Relaxed structures: AuAl with In on 6 of 12 Al sites

The cell and atoms relaxed within their starting symmetry. The learned potential PET-MAD chose the sites of any additives.

The crystal (Al2Au4In2), relaxed in r2SCAN:
{"group": "P2_1/m", "cell": {"a": 6.358, "b": 3.654, "c": 6.607, "beta": 93.65}, "sites": [["Al", "2e", 0.0473, 0.25, 0.3171], ["Au", "2e", 0.1716, 0.75, 0.038], ["Au", "2e", 0.2916, 0.75, 0.4805], ["In", "2e", 0.3989, 0.25, 0.8087]]}
